Relaxed structures from a DFT study of interstitial F at the C core of the basal 90° Shockley partial in SiC (P63mc)

They can include metastable forms and reference structures, such as a clean host or a free molecule. Learned potentials proposed many of the starting structures, and made any amorphous part.

The host after the guest has left (448 C and 448 Si atoms), relaxed in r2SCAN:
896
Lattice="19.5304 -20.1947 -1.4829 17.7455 20.1947 1.5496 0 0 12.3107" pbc="T T T"
C 7.014 -2.979 -0.104
Si 5.335 -2.265 -0.068
C 19.109 -17.972 -0.007
Si 20.912 -17.353 0.003
C 20.991 -15.458 0.014
C 15.691 -15.422 -0.002
Si 17.465 -14.801 0.008
Si 22.787 -14.841 0.021
C 17.5 -12.907 0.023
C 22.82 -12.933 0.035
Si 15.738 -12.273 0.019
Si 21.046 -12.293 0.032
Si 26.395 -12.318 0.048
C 10.431 -10.408 0.02
C 15.735 -10.393 0.031
C 21.054 -10.396 0.044
Si 13.961 -9.772 0.029
Si 19.273 -9.762 0.042
C 8.647 -7.952 -0.003
C 13.936 -7.892 0.04
Si 10.416 -7.348 0.025
Si 15.694 -7.256 0.049
C 10.408 -5.498 0.039
C 31.807 -5.316 0.035
Si 6.933 -4.854 -0.039
Si 28.176 -4.575 0.04
C 33.727 -2.812 0.012
C 28.166 -2.601 0.007
Si 31.961 -2.148 -0.01
C 26.401 -10.399 0.054
Si 24.621 -9.752 0.053
C 19.249 -7.865 0.055
C 24.615 -7.834 0.065
C 29.97 -7.823 0.054
Si 21.022 -7.234 0.063
Si 26.397 -7.179 0.067
C 15.642 -5.373 0.066
C 20.967 -5.342 0.08
C 26.381 -5.258 0.081
Si 12.14 -4.816 0.058
Si 17.392 -4.728 0.076
Si 22.737 -4.695 0.091
C 12.098 -2.937 0.091
C 17.283 -2.836 0.094
C 22.621 -2.801 0.12
Si 10.341 -2.409 0.104
Si 15.491 -2.218 0.093
Si 20.794 -2.189 0.108
Si 26.224 -2.076 0.133
C 15.296 -0.332 0.104
C 20.582 -0.305 0.126
Si 13.492 0.288 0.121
Si 18.778 0.322 0.108
Si 24.05 0.369 0.191
C 25.843 -0.22 0.3
C 9.977 -0.576 0.368
C 8.444 -0.552 1.034
C 29.619 -0.193 1.311
Si 7.891 -2.382 1.412
Si 31.408 0.388 1.437
Si 18.248 -17.334 1.53
C 18.332 -15.443 1.545
Si 14.835 -14.773 1.539
Si 7.766 -7.356 1.53
C 7.779 -5.507 1.505
C 4.42 -2.9 1.471
C 30.993 -2.758 1.541
Si 2.711 -2.226 1.493
Si 34.662 -2.186 1.544
Si 29.205 -2.049 1.507
C 3.011 -0.336 1.51
C 34.877 -0.292 1.509
Si 4.917 0.249 1.534
Si 36.683 0.331 1.532
C 5.01 2.146 1.507
C 31.587 2.277 1.509
Si 6.86 2.728 1.468
Si 33.361 2.884 1.528
Si 28.169 3.024 1.529
C 6.852 4.653 1.508
C 28.182 4.872 1.544
Si 29.951 5.455 1.544
C 8.645 7.224 1.549
C 12.21 9.785 1.548
Si 10.431 10.441 1.543
C 15.796 12.31 1.536
C 21.097 12.278 1.543
Si 17.58 12.929 1.537
Si 22.869 12.881 1.541
Si 12.238 12.976 1.533
C 17.637 14.821 1.522
C 22.906 14.757 1.522
Si 19.427 15.446 1.522
Si 14.092 15.485 1.516
C 19.547 17.345 1.507
Si 17.806 17.992 1.503
Si 20.115 -14.817 1.553
C 25.496 -12.955 1.579
C 14.858 -12.89 1.555
C 20.154 -12.918 1.567
Si 13.092 -12.265 1.553
Si 18.385 -12.284 1.565
Si 23.719 -12.304 1.576
C 13.086 -10.397 1.564
C 18.389 -10.395 1.577
C 23.727 -10.396 1.588
Si 11.311 -9.794 1.563
Si 16.613 -9.763 1.574
Si 21.944 -9.76 1.587
Si 27.292 -9.749 1.596
C 11.295 -7.928 1.571
C 16.586 -7.873 1.587
C 21.927 -7.855 1.6
C 27.294 -7.82 1.603
Si 13.049 -7.287 1.582
Si 18.351 -7.243 1.595
Si 23.706 -7.213 1.607
Si 29.077 -7.17 1.592
C 13.013 -5.412 1.602
C 18.294 -5.356 1.613
C 23.664 -5.313 1.625
C 29.089 -5.236 1.581
Si 9.535 -4.903 1.577
Si 14.752 -4.749 1.609
Si 20.053 -4.716 1.623
Si 30.919 -4.659 1.571
Si 25.444 -4.647 1.631
C 9.555 -3.075 1.613
C 14.662 -2.859 1.633
C 19.936 -2.823 1.644
Si 12.886 -2.256 1.635
Si 18.129 -2.202 1.638
C 17.931 -0.317 1.65
C 10.58 2.12 1.586
C 15.951 2.205 1.625
C 21.255 2.228 1.637
C 26.434 2.391 1.638
Si 12.352 2.799 1.603
Si 17.712 2.838 1.623
Si 22.992 2.876 1.64
C 12.266 4.695 1.584
C 17.625 4.727 1.601
C 22.927 4.76 1.608
Si 8.649 5.296 1.55
Si 14.043 5.345 1.588
Si 19.388 5.364 1.601
Si 24.669 5.432 1.595
C 14.004 7.249 1.571
C 19.344 7.256 1.581
C 24.647 7.302 1.577
C 29.957 7.325 1.561
Si 12.215 7.875 1.561
Si 17.564 7.88 1.575
Si 22.872 7.892 1.578
Si 28.183 7.928 1.562
C 17.551 9.77 1.558
C 22.857 9.763 1.563
Si 15.777 10.408 1.552
Si 21.089 10.392 1.559
Si 26.398 10.382 1.561
C 25.351 -2.747 1.668
Si 23.487 -2.158 1.664
C 12.695 -0.366 1.67
C 23.222 -0.28 1.715
Si 10.911 0.224 1.732
Si 16.123 0.311 1.651
Si 21.423 0.337 1.672
Si 26.625 0.545 1.883
Si 8.324 0.212 2.809
Si 28.832 0.551 2.814
C 6.969 -3.034 2.932
Si 6.919 -4.88 3.022
Si 5.276 -2.349 3.037
C 32.234 -0.262 2.989
Si 2.069 0.31 3.009
Si 34.033 0.35 3.04
C 7.858 2.104 2.97
C 2.253 2.201 3.019
C 29.011 2.398 3.047
Si 4.079 2.803 3.022
C 4.141 4.705 3.037
Si 5.946 5.317 3.038
C 16.885 17.358 3.039
C 19.106 -17.974 3.068
Si 20.907 -17.354 3.075
C 20.99 -15.459 3.089
C 15.692 -15.423 3.075
Si 17.466 -14.802 3.085
Si 22.785 -14.838 3.092
C 17.501 -12.908 3.1
C 22.819 -12.931 3.11
Si 15.738 -12.273 3.097
Si 21.046 -12.293 3.109
Si 26.394 -12.319 3.123
C 10.429 -10.407 3.098
C 15.735 -10.393 3.109
C 21.054 -10.396 3.122
C 26.401 -10.4 3.131
Si 13.962 -9.771 3.106
Si 19.273 -9.762 3.119
Si 24.62 -9.753 3.13
C 8.644 -7.944 3.08
C 13.938 -7.892 3.118
C 19.25 -7.865 3.133
C 24.615 -7.835 3.143
C 29.97 -7.824 3.132
Si 10.41 -7.33 3.109
Si 15.694 -7.255 3.128
Si 21.022 -7.234 3.141
Si 26.397 -7.18 3.145
C 10.393 -5.471 3.127
C 15.642 -5.371 3.147
C 31.807 -5.316 3.113
Si 12.122 -4.789 3.136
Si 28.176 -4.575 3.118
C 33.728 -2.812 3.087
C 28.167 -2.601 3.084
Si 10.289 -2.311 3.147
Si 31.962 -2.149 3.067
C 34.207 2.24 3.065
Si 9.638 2.766 3.102
Si 30.769 2.947 3.054
C 9.573 4.67 3.1
C 14.949 4.716 3.135
C 20.283 4.736 3.145
C 25.55 4.833 3.136
C 30.815 4.82 3.079
Si 11.353 5.325 3.117
Si 16.721 5.356 3.136
Si 22.037 5.38 3.142
Si 27.305 5.47 3.093
C 11.326 7.238 3.102
C 16.678 7.253 3.116
C 22 7.266 3.121
C 27.299 7.331 3.1
Si 9.539 7.869 3.09
Si 14.893 7.878 3.11
Si 20.223 7.88 3.117
Si 25.523 7.915 3.112
C 9.54 9.791 3.083
C 14.884 9.775 3.094
C 20.207 9.763 3.1
C 25.513 9.776 3.104
Si 13.106 10.42 3.087
Si 18.437 10.4 3.095
Si 23.737 10.383 3.099
C 13.123 12.33 3.074
C 18.451 12.294 3.079
C 23.737 12.254 3.083
Si 14.915 12.944 3.073
Si 20.228 12.908 3.078
C 14.968 14.84 3.057
C 20.278 14.795 3.062
Si 22.058 15.401 3.053
Si 16.769 15.461 3.057
C 20.967 -5.342 3.159
C 26.381 -5.258 3.159
Si 17.391 -4.727 3.155
Si 22.737 -4.695 3.169
C 12.055 -2.897 3.165
C 17.279 -2.834 3.175
C 22.621 -2.801 3.198
Si 15.485 -2.216 3.177
Si 20.795 -2.189 3.187
Si 26.224 -2.076 3.21
C 5.663 -0.514 3.224
C 10.058 -0.417 3.246
C 15.275 -0.329 3.202
C 20.581 -0.305 3.206
Si 13.458 0.289 3.228
Si 18.777 0.322 3.19
C 13.263 2.182 3.167
C 18.613 2.215 3.168
C 23.872 2.259 3.186
Si 15.036 2.824 3.161
Si 20.364 2.85 3.17
Si 25.574 2.971 3.174
Si 24.05 0.368 3.269
C 25.843 -0.22 3.378
C 7.164 -0.531 4.021
C 29.62 -0.193 4.388
Si 7.691 -2.36 4.48
Si 31.41 0.388 4.514
C 4.949 2.147 4.55
Si 6.821 2.731 4.504
C 18.001 19.885 4.549
Si 18.249 -17.336 4.609
C 23.664 -15.482 4.628
C 18.333 -15.444 4.623
Si 14.836 -14.774 4.616
Si 20.116 -14.818 4.63
C 14.858 -12.89 4.633
C 20.155 -12.918 4.645
Si 13.092 -12.265 4.63
Si 18.386 -12.285 4.642
C 13.085 -10.397 4.641
Si 11.31 -9.792 4.638
C 11.295 -7.927 4.642
Si 7.762 -7.34 4.612
C 7.761 -5.48 4.59
Si 9.499 -4.832 4.641
Si 30.919 -4.659 4.649
C 4.386 -2.932 4.58
C 30.994 -2.758 4.618
Si 2.675 -2.239 4.571
Si 34.66 -2.187 4.621
Si 29.206 -2.05 4.584
C 2.852 -0.34 4.562
C 34.873 -0.293 4.585
Si 4.642 0.255 4.586
Si 36.676 0.329 4.607
C 31.588 2.277 4.586
Si 33.363 2.883 4.605
Si 28.17 3.024 4.607
C 6.837 4.655 4.564
C 28.182 4.872 4.621
Si 8.641 5.288 4.626
Si 29.951 5.456 4.622
C 8.642 7.219 4.627
C 29.956 7.326 4.639
Si 12.213 7.872 4.643
Si 28.182 7.928 4.64
C 12.209 9.783 4.629
C 17.55 9.768 4.636
C 22.856 9.764 4.642
Si 10.431 10.44 4.622
Si 15.776 10.407 4.631
Si 21.086 10.389 4.637
Si 26.397 10.387 4.642
C 15.794 12.308 4.614
C 21.091 12.272 4.621
Si 17.577 12.926 4.615
Si 22.863 12.873 4.619
Si 12.238 12.976 4.611
C 22.89 14.744 4.602
C 17.633 14.817 4.599
Si 19.422 15.438 4.597
Si 14.092 15.485 4.592
C 19.537 17.334 4.577
Si 17.798 17.989 4.573
C 25.494 -12.955 4.654
Si 23.717 -12.304 4.652
C 18.389 -10.395 4.655
C 23.727 -10.396 4.666
Si 16.614 -9.763 4.651
Si 21.944 -9.76 4.664
Si 27.291 -9.75 4.673
C 16.587 -7.873 4.664
C 21.928 -7.855 4.678
C 27.294 -7.821 4.68
Si 13.048 -7.281 4.655
Si 18.351 -7.243 4.673
Si 23.706 -7.213 4.684
Si 29.077 -7.171 4.67
C 13.007 -5.404 4.671
C 18.294 -5.355 4.691
C 23.664 -5.313 4.702
C 29.089 -5.236 4.659
Si 14.744 -4.744 4.685
Si 20.053 -4.715 4.701
Si 25.444 -4.647 4.708
C 9.456 -2.936 4.667
C 14.64 -2.851 4.708
C 19.935 -2.822 4.723
C 25.351 -2.747 4.746
Si 12.852 -2.244 4.714
Si 18.127 -2.201 4.717
Si 23.488 -2.158 4.742
C 17.928 -0.315 4.73
Si 16.117 0.312 4.735
Si 21.424 0.337 4.75
C 10.535 2.127 4.693
C 15.949 2.205 4.706
C 21.256 2.228 4.714
C 26.434 2.391 4.716
Si 12.326 2.786 4.7
Si 17.711 2.838 4.703
Si 22.993 2.876 4.718
C 12.255 4.686 4.665
C 17.624 4.727 4.68
C 22.927 4.76 4.685
Si 14.035 5.339 4.67
Si 19.387 5.364 4.679
Si 24.669 5.432 4.673
C 14.001 7.245 4.65
C 19.344 7.255 4.659
C 24.647 7.302 4.654
Si 17.563 7.878 4.654
Si 22.872 7.893 4.656
C 12.567 -0.364 4.784
C 23.222 -0.28 4.793
Si 10.69 0.229 4.839
Si 26.626 0.545 4.96
Si 7.171 0.213 5.827
Si 28.833 0.551 5.891
Si 6.899 -4.863 6.12
C 6.934 -3.003 6.068
Si 5.251 -2.284 6.118
Si 31.962 -2.149 6.145
C 5.413 -0.385 6.132
C 32.234 -0.262 6.068
Si 2.026 0.311 6.104
Si 34.033 0.349 6.12
C 7.648 2.086 6.051
C 2.239 2.202 6.098
C 34.208 2.239 6.143
C 29.012 2.398 6.125
Si 4.06 2.814 6.093
Si 30.77 2.946 6.132
Si 5.94 5.318 6.111
C 14.967 14.839 6.135
C 20.265 14.785 6.142
Si 22.042 15.383 6.145
Si 16.768 15.461 6.135
C 16.883 17.359 6.116
C 19.104 -17.974 6.151
Si 20.904 -17.352 6.159
C 20.99 -15.458 6.169
C 15.693 -15.423 6.153
Si 17.468 -14.803 6.164
Si 22.784 -14.836 6.173
C 17.502 -12.909 6.178
C 22.82 -12.929 6.189
Si 15.738 -12.273 6.174
Si 21.046 -12.293 6.187
Si 26.392 -12.321 6.202
C 10.428 -10.407 6.173
C 15.735 -10.393 6.186
C 21.053 -10.396 6.2
C 26.4 -10.401 6.209
Si 13.961 -9.77 6.182
Si 19.273 -9.762 6.197
Si 24.62 -9.754 6.208
C 8.642 -7.942 6.155
C 13.936 -7.89 6.192
C 19.25 -7.865 6.21
C 24.615 -7.835 6.221
C 29.97 -7.825 6.209
Si 10.406 -7.324 6.17
Si 15.693 -7.254 6.203
Si 21.022 -7.234 6.218
Si 26.397 -7.18 6.223
C 10.384 -5.46 6.174
C 15.639 -5.37 6.221
C 20.968 -5.342 6.236
C 26.381 -5.258 6.237
C 31.807 -5.316 6.191
Si 12.12 -4.794 6.209
Si 17.388 -4.726 6.231
Si 22.737 -4.695 6.247
Si 28.176 -4.576 6.195
C 12.046 -2.909 6.237
C 33.728 -2.812 6.166
C 28.167 -2.601 6.162
Si 10.275 -2.354 6.249
C 13.256 2.177 6.247
C 18.614 2.215 6.245
Si 9.535 2.679 6.192
Si 15.03 2.821 6.239
Si 20.365 2.85 6.248
C 9.527 4.619 6.181
C 14.945 4.713 6.213
C 20.283 4.736 6.223
C 25.551 4.833 6.213
C 30.815 4.82 6.157
Si 11.325 5.296 6.195
Si 16.718 5.354 6.214
Si 22.037 5.38 6.22
Si 27.305 5.47 6.17
C 11.314 7.221 6.18
C 16.676 7.251 6.195
C 22 7.266 6.198
C 27.298 7.331 6.177
Si 9.534 7.865 6.168
Si 14.89 7.875 6.188
Si 20.223 7.879 6.195
Si 25.523 7.916 6.189
C 9.538 9.788 6.16
C 14.883 9.773 6.172
C 20.206 9.761 6.179
C 25.512 9.776 6.181
Si 13.105 10.419 6.166
Si 18.435 10.397 6.173
Si 23.738 10.385 6.178
C 13.123 12.33 6.152
C 18.447 12.29 6.157
C 23.736 12.257 6.163
Si 14.915 12.943 6.151
Si 20.221 12.902 6.157
C 17.273 -2.833 6.251
C 22.622 -2.801 6.275
Si 15.475 -2.214 6.25
Si 20.795 -2.188 6.265
Si 26.225 -2.076 6.288
C 15.251 -0.329 6.274
C 20.582 -0.305 6.283
Si 13.418 0.284 6.305
Si 18.777 0.323 6.267
Si 24.051 0.369 6.346
C 23.872 2.259 6.264
Si 25.574 2.971 6.252
C 9.829 -0.526 6.493
C 25.844 -0.22 6.455
C 8.232 -0.562 7.122
C 29.621 -0.193 7.466
Si 7.851 -2.391 7.555
Si 4.655 0.291 7.649
Si 31.411 0.388 7.593
C 4.918 2.179 7.639
Si 6.763 2.767 7.604
C 17.973 19.885 7.641
Si 18.251 -17.335 7.692
C 23.662 -15.476 7.715
C 18.334 -15.444 7.703
Si 14.836 -14.773 7.694
Si 20.118 -14.819 7.712
C 14.858 -12.89 7.71
C 20.156 -12.918 7.724
C 25.493 -12.95 7.737
Si 13.092 -12.264 7.707
Si 18.386 -12.285 7.72
Si 23.716 -12.303 7.734
C 13.085 -10.396 7.717
C 18.389 -10.395 7.732
C 23.726 -10.396 7.744
Si 11.309 -9.791 7.711
Si 16.613 -9.763 7.728
Si 21.943 -9.76 7.742
C 11.292 -7.924 7.71
C 16.586 -7.873 7.741
Si 7.761 -7.346 7.69
Si 13.047 -7.285 7.729
Si 18.351 -7.243 7.75
Si 29.077 -7.171 7.747
C 7.767 -5.49 7.667
C 13.006 -5.41 7.744
C 29.089 -5.236 7.736
Si 9.526 -4.893 7.729
Si 30.919 -4.659 7.727
C 4.389 -2.901 7.658
C 30.995 -2.758 7.696
Si 2.673 -2.225 7.657
Si 34.658 -2.186 7.703
Si 29.206 -2.049 7.662
C 2.856 -0.328 7.651
C 34.868 -0.293 7.67
Si 36.667 0.33 7.697
C 31.589 2.277 7.664
Si 33.364 2.882 7.684
Si 28.17 3.024 7.684
C 6.82 4.673 7.654
C 12.243 4.675 7.742
C 28.182 4.872 7.699
Si 8.629 5.283 7.707
Si 14.028 5.333 7.745
Si 29.951 5.456 7.7
C 8.64 7.216 7.705
C 13.996 7.241 7.728
C 19.343 7.255 7.737
C 24.647 7.302 7.732
C 29.956 7.326 7.716
Si 12.208 7.865 7.718
Si 17.563 7.877 7.732
Si 22.872 7.893 7.734
Si 28.182 7.929 7.717
C 12.207 9.779 7.705
C 17.549 9.767 7.715
C 22.856 9.764 7.719
Si 10.43 10.438 7.699
Si 15.775 10.406 7.708
Si 21.086 10.389 7.715
Si 26.397 10.388 7.717
C 15.793 12.307 7.693
C 21.09 12.271 7.699
Si 17.576 12.925 7.693
Si 22.861 12.871 7.701
Si 12.238 12.975 7.688
C 22.884 14.738 7.688
C 17.629 14.817 7.679
Si 19.416 15.438 7.679
Si 14.092 15.485 7.671
C 19.525 17.335 7.666
Si 17.788 17.989 7.657
Si 27.291 -9.751 7.751
C 21.927 -7.855 7.755
C 27.294 -7.821 7.758
Si 23.706 -7.213 7.762
C 18.293 -5.355 7.767
C 23.664 -5.314 7.78
Si 14.743 -4.746 7.76
Si 20.052 -4.715 7.777
Si 25.444 -4.647 7.786
C 9.534 -3.058 7.769
C 14.638 -2.853 7.783
C 19.934 -2.822 7.799
C 25.352 -2.747 7.823
Si 12.848 -2.253 7.789
Si 18.125 -2.201 7.791
Si 23.488 -2.158 7.819
C 17.924 -0.316 7.803
Si 16.11 0.311 7.804
Si 21.426 0.337 7.826
C 10.508 2.094 7.767
C 15.948 2.204 7.78
C 21.257 2.228 7.791
C 26.434 2.391 7.793
Si 12.308 2.773 7.771
Si 17.71 2.837 7.779
Si 22.994 2.876 7.795
C 17.623 4.726 7.757
C 22.928 4.76 7.763
Si 19.387 5.363 7.757
Si 24.669 5.432 7.75
C 12.553 -0.371 7.862
C 23.224 -0.28 7.87
Si 10.672 0.197 7.958
Si 26.626 0.545 8.038
Si 7.454 0.21 8.877
Si 28.833 0.551 8.968
C 6.995 -2.976 9.131
C 5.587 -0.367 9.11
C 32.235 -0.261 9.149
C 7.683 2.104 9.117
C 19.11 -17.973 9.234
Si 20.913 -17.354 9.246
C 15.692 -15.422 9.231
Si 17.466 -14.801 9.241
C 10.43 -10.407 9.25
C 8.644 -7.947 9.232
Si 6.923 -4.851 9.193
C 33.728 -2.811 9.246
C 28.167 -2.601 9.24
Si 5.311 -2.262 9.164
Si 31.961 -2.148 9.224
Si 2.042 0.316 9.19
Si 34.033 0.349 9.204
C 2.239 2.207 9.185
C 34.209 2.24 9.224
C 29.011 2.398 9.202
Si 4.054 2.823 9.184
Si 30.77 2.947 9.209
C 30.815 4.82 9.234
Si 5.935 5.328 9.2
Si 27.305 5.47 9.248
Si 9.534 7.865 9.245
C 9.538 9.788 9.238
C 14.882 9.772 9.249
Si 13.105 10.417 9.242
C 13.122 12.329 9.229
C 18.449 12.293 9.235
C 23.735 12.254 9.242
Si 14.914 12.943 9.228
Si 20.224 12.908 9.235
C 14.966 14.84 9.214
C 20.269 14.794 9.222
Si 22.046 15.403 9.221
Si 16.767 15.461 9.215
C 16.88 17.359 9.201
C 20.992 -15.459 9.253
Si 22.787 -14.84 9.261
C 17.501 -12.908 9.256
C 22.821 -12.932 9.272
Si 15.738 -12.273 9.252
Si 21.047 -12.293 9.267
Si 26.393 -12.32 9.283
C 15.735 -10.393 9.264
C 21.054 -10.396 9.278
C 26.4 -10.401 9.288
Si 13.961 -9.772 9.259
Si 19.273 -9.763 9.275
Si 24.62 -9.753 9.287
C 13.936 -7.893 9.268
C 19.249 -7.865 9.287
C 24.615 -7.835 9.298
C 29.97 -7.824 9.287
Si 10.413 -7.344 9.254
Si 15.693 -7.255 9.28
Si 21.022 -7.234 9.296
Si 26.397 -7.18 9.3
C 10.401 -5.494 9.265
C 15.639 -5.371 9.296
C 20.967 -5.342 9.313
C 26.381 -5.258 9.314
C 31.807 -5.316 9.269
Si 12.131 -4.81 9.29
Si 17.389 -4.727 9.307
Si 22.737 -4.696 9.324
Si 28.176 -4.576 9.273
C 12.075 -2.926 9.324
C 17.275 -2.834 9.326
Si 10.309 -2.397 9.339
Si 15.478 -2.216 9.324
Si 20.795 -2.189 9.341
C 15.257 -0.331 9.346
Si 18.78 0.322 9.339
C 13.254 2.173 9.316
C 18.616 2.215 9.32
C 23.872 2.259 9.341
Si 9.549 2.692 9.268
Si 15.029 2.82 9.312
Si 20.366 2.85 9.324
Si 25.574 2.971 9.329
C 9.533 4.626 9.26
C 14.944 4.711 9.288
C 20.283 4.736 9.3
C 25.551 4.833 9.291
Si 11.327 5.298 9.273
Si 16.718 5.353 9.29
Si 22.037 5.381 9.297
C 11.315 7.222 9.259
C 16.676 7.251 9.272
C 22 7.266 9.276
C 27.298 7.331 9.254
Si 14.889 7.873 9.264
Si 20.223 7.88 9.273
Si 25.523 7.915 9.266
C 20.206 9.762 9.257
C 25.512 9.776 9.258
Si 18.436 10.399 9.251
Si 23.737 10.383 9.256
C 22.622 -2.801 9.352
Si 26.225 -2.076 9.366
C 20.583 -0.305 9.358
Si 13.425 0.28 9.375
Si 24.051 0.369 9.424
C 25.844 -0.22 9.533
C 9.889 -0.563 9.611
C 8.308 -0.556 10.286
C 29.619 -0.193 10.544
Si 7.886 -2.387 10.647
C 7.774 -5.491 10.744
C 4.429 -2.882 10.717
Si 2.705 -2.221 10.725
Si 29.205 -2.049 10.74
C 2.937 -0.326 10.71
Si 4.769 0.284 10.689
Si 31.408 0.388 10.671
C 4.953 2.173 10.712
C 31.588 2.277 10.742
Si 6.792 2.763 10.682
C 6.831 4.672 10.732
Si 14.092 15.485 10.75
C 19.531 17.34 10.748
Si 17.792 17.991 10.74
C 17.984 19.887 10.727
Si 18.248 -17.333 10.768
C 18.332 -15.441 10.78
Si 14.835 -14.773 10.771
Si 20.116 -14.817 10.789
C 25.497 -12.958 10.817
C 14.858 -12.89 10.788
C 20.154 -12.917 10.802
Si 13.093 -12.266 10.785
Si 18.385 -12.284 10.798
Si 23.719 -12.305 10.812
C 13.087 -10.398 10.796
C 18.389 -10.395 10.81
C 23.728 -10.397 10.822
Si 11.312 -9.798 10.792
Si 16.613 -9.763 10.806
Si 21.944 -9.76 10.82
Si 27.292 -9.749 10.829
C 11.298 -7.935 10.795
C 16.585 -7.873 10.818
C 21.928 -7.855 10.833
C 27.294 -7.82 10.836
Si 7.763 -7.348 10.766
Si 13.05 -7.291 10.809
Si 18.35 -7.244 10.828
Si 23.706 -7.213 10.84
Si 29.077 -7.17 10.825
C 13.015 -5.419 10.825
C 18.293 -5.356 10.844
C 29.089 -5.236 10.814
Si 9.537 -4.909 10.81
Si 14.75 -4.749 10.839
Si 30.919 -4.659 10.804
C 30.993 -2.758 10.774
Si 34.661 -2.185 10.782
C 34.878 -0.292 10.753
Si 36.685 0.331 10.782
C 10.529 2.088 10.838
Si 12.321 2.775 10.844
Si 33.362 2.884 10.762
Si 28.169 3.024 10.762
C 12.249 4.677 10.818
C 17.625 4.727 10.833
C 22.927 4.76 10.84
C 28.182 4.872 10.776
Si 8.637 5.289 10.785
Si 14.032 5.336 10.821
Si 19.388 5.364 10.834
Si 24.669 5.432 10.828
Si 29.951 5.456 10.777
C 8.642 7.22 10.783
C 13.998 7.243 10.805
C 19.344 7.256 10.814
C 24.647 7.302 10.809
C 29.956 7.326 10.793
Si 12.21 7.868 10.795
Si 17.564 7.879 10.808
Si 22.872 7.892 10.812
Si 28.183 7.929 10.794
C 12.208 9.781 10.782
C 17.55 9.769 10.792
C 22.856 9.763 10.797
Si 10.43 10.44 10.776
Si 15.776 10.407 10.785
Si 21.088 10.392 10.793
Si 26.397 10.385 10.795
C 15.795 12.309 10.77
C 21.095 12.278 10.776
Si 17.578 12.928 10.771
Si 22.867 12.881 10.776
Si 12.238 12.976 10.766
C 17.632 14.82 10.757
C 22.899 14.756 10.759
Si 19.42 15.444 10.758
C 23.664 -5.313 10.858
Si 20.053 -4.716 10.855
Si 25.444 -4.647 10.864
C 9.556 -3.079 10.856
C 14.655 -2.857 10.862
C 19.936 -2.823 10.875
C 25.351 -2.747 10.901
Si 12.873 -2.258 10.871
Si 18.129 -2.202 10.867
Si 23.488 -2.158 10.897
C 12.597 -0.373 10.941
C 17.934 -0.317 10.875
C 23.222 -0.28 10.948
Si 16.128 0.31 10.872
Si 21.424 0.337 10.904
C 15.954 2.204 10.852
C 21.256 2.228 10.869
C 26.434 2.391 10.871
Si 17.714 2.838 10.853
Si 22.993 2.876 10.873
Si 10.728 0.185 11.047
Si 26.625 0.545 11.116
Si 7.534 0.214 11.979
Si 28.831 0.551 12.047
C 5.666 -0.373 12.201
C 32.233 -0.261 12.224
C 7.722 2.105 12.195
Si 2.118 0.309 12.271
Si 34.031 0.351 12.278
C 2.267 2.2 12.268
C 34.207 2.241 12.3
C 29.011 2.398 12.28
Si 9.583 2.705 12.338
Si 4.093 2.795 12.273
Si 30.769 2.947 12.287
C 9.547 4.636 12.335
C 4.146 4.7 12.282
C 30.815 4.821 12.312
Si 5.949 5.314 12.284
Si 11.338 5.307 12.349
Si 27.305 5.47 12.325
C 11.319 7.228 12.336
C 16.679 7.254 12.349
C 27.299 7.332 12.332
Si 9.537 7.869 12.322
Si 14.893 7.877 12.341
Si 25.523 7.914 12.344
C 9.539 9.791 12.315
C 14.884 9.775 12.326
C 20.207 9.764 12.334
C 25.512 9.774 12.335
Si 13.106 10.42 12.319
Si 18.438 10.401 12.328
Si 23.738 10.383 12.333
C 13.123 12.331 12.306
C 18.453 12.296 12.312
C 23.737 12.255 12.317
Si 14.915 12.945 12.306
Si 20.23 12.913 12.312
C 14.968 14.84 12.292
C 20.281 14.802 12.297
Si 22.063 15.415 12.292
Si 16.769 15.463 12.293
C 16.883 17.361 12.28
C 13.278 2.18 12.386
C 18.613 2.214 12.399
C 23.872 2.259 12.419
Si 15.043 2.826 12.386
Si 20.364 2.85 12.402
Si 25.574 2.972 12.407
C 14.952 4.717 12.365
C 20.283 4.736 12.378
C 25.55 4.834 12.368
Si 16.723 5.357 12.367
Si 22.037 5.38 12.375
C 22 7.265 12.354
Si 20.224 7.881 12.35
C 18.03 19.887 13.804
